Relaxed crystal structures

MgGa2GeN4 (R3m), relaxed in r2SCAN:
{"group": "R3m", "cell": {"a": 3.198, "c": 31.673}, "sites": [["Mg", "3a", 0, 0, 0], ["Ga", "3a", 0, 0, 0.164], ["Ga", "3a", 0, 0, 0.4165], ["Ge", "3a", 0, 0, 0.5864], ["N", "3a", 0, 0, 0.0658], ["N", "3a", 0, 0, 0.2285], ["N", "3a", 0, 0, 0.4809], ["N", "3a", 0, 0, 0.6411]]}

MgGa2GeN4 (Pc), relaxed in r2SCAN:
{"group": "Pn", "cell": {"a": 6.465, "b": 27.561, "c": 5.182, "beta": 90}, "sites": [["Mg", "2a", 0, 0.7666, 0], ["Ge", "2a", 0.5047, 0.7637, 0.0073], ["Mg", "2a", 0.2425, 0.8672, -0.0017], ["Ge", "2a", 0.7393, 0.8641, 0.0055], ["Mg", "2a", -0.0125, 0.9674, -0.0027], ["Ge", "2a", 0.4914, 0.9647, 0.0041], ["Mg", "2a", 0.2422, 0.0674, -0.0021], ["Ge", "2a", 0.7386, 0.0655, 0.0041], ["Mg", "2a", -0.0086, 0.1679, -0.0007], ["Ge", "2a", 0.4894, 0.1661, 0.0057], ["Ga", "2a", 0.2509, 0.2674, 0.0069], ["Ga", "2a", 0.7538, 0.2677, 0.0066], ["Ga", "2a", 0.0023, 0.3669, 0.0079], ["Ga", "2a", 0.5022, 0.3674, 0.0073], ["Ga", "2a", 0.2518, 0.4666, 0.0077], ["Ga", "2a", 0.7527, 0.4667, 0.0077], ["Ga", "2a", 0.0026, 0.5665, 0.0076], ["Ga", "2a", 0.5019, 0.5657, 0.0078], ["Ga", "2a", 0.2549, 0.6659, 0.0073], ["Ga", "2a", 0.7498, 0.6653, 0.0075], ["N", "2a", 0.0045, 0.7683, 0.4053], ["N", "2a", 0.5013, 0.7618, 0.3669], ["N", "2a", 0.2224, 0.8692, 0.4018], ["N", "2a", 0.7587, 0.8626, 0.3634], ["N", "2a", 0.0082, 0.9705, 0.4007], ["N", "2a", 0.4721, 0.9621, 0.3622], ["N", "2a", 0.2222, 0.0711, 0.4007], ["N", "2a", 0.757, 0.0626, 0.3622], ["N", "2a", 0.006, 0.1714, 0.4028], ["N", "2a", 0.4745, 0.1631, 0.3639], ["N", "2a", 0.2371, 0.2686, 0.383], ["N", "2a", 0.7681, 0.2671, 0.3832], ["N", "2a", 0.0016, 0.3679, 0.3853], ["N", "2a", 0.5029, 0.3662, 0.3852], ["N", "2a", 0.253, 0.4664, 0.3854], ["N", "2a", 0.7515, 0.4666, 0.3853], ["N", "2a", 0.0023, 0.5658, 0.3853], ["N", "2a", 0.5022, 0.5662, 0.3854], ["N", "2a", 0.2501, 0.6655, 0.3851], ["N", "2a", 0.7543, 0.6656, 0.3852]]}

MgGa2GeN4 (Cmc21), relaxed in r2SCAN:
{"group": "Cmc2_1", "cell": {"a": 12.782, "b": 22.318, "c": 5.181}, "sites": [["Mg", "4a", 0, 0.042, -0.0005], ["Ge", "4a", 0, 0.2898, 0.0066], ["Ge", "4a", 0, 0.5412, 0.0079], ["Mg", "4a", 0, 0.7924, 0], ["Ge", "8b", 0.1255, 0.9153, 0.0072], ["Ga", "8b", 0.128, 0.1671, 0.0057], ["Mg", "8b", 0.1261, 0.4167, 0.0006], ["Ga", "8b", 0.1231, 0.6667, 0.0057], ["Ga", "8b", 0.248, 0.0419, 0.0063], ["Ga", "8b", 0.2474, 0.2912, 0.0065], ["N", "4a", 0, 0.049, 0.404], ["N", "4a", 0, 0.2946, 0.366], ["N", "4a", 0, 0.5348, 0.3667], ["N", "4a", 0, 0.7908, 0.4058], ["N", "8b", 0.1312, 0.9132, 0.3666], ["N", "8b", 0.134, 0.1627, 0.3818], ["N", "8b", 0.1216, 0.4181, 0.4066], ["N", "8b", 0.1188, 0.6722, 0.3818], ["N", "8b", 0.2378, 0.0403, 0.3823], ["N", "8b", 0.2471, 0.2912, 0.3836]]}

MgGa2GeN4 (Pnma), relaxed in r2SCAN:
{"group": "Pnma", "cell": {"a": 11.038, "b": 6.51, "c": 5.211}, "sites": [["Ga", "8d", 0.1654, 0.4997, 0.3168], ["Mg", "4c", 0.4126, 0.75, 0.3051], ["Ge", "4c", 0.4093, 0.25, 0.3142], ["N", "8d", 0.3321, 0.0186, 0.1901], ["N", "4c", 0.0781, 0.25, 0.223], ["N", "4c", 0.0996, 0.75, 0.1747]]}

GaN (Pbam), relaxed in r2SCAN:
{"group": "Pbam", "cell": {"a": 5.266, "b": 11.05, "c": 3.19}, "sites": [["Ga", "4g", 0.1804, 0.1657, 0], ["Ga", "4h", 0.1838, 0.4116, 0.5], ["N", "4g", 0.191, 0.833, 0], ["N", "4h", 0.1941, 0.5882, 0.5]]}
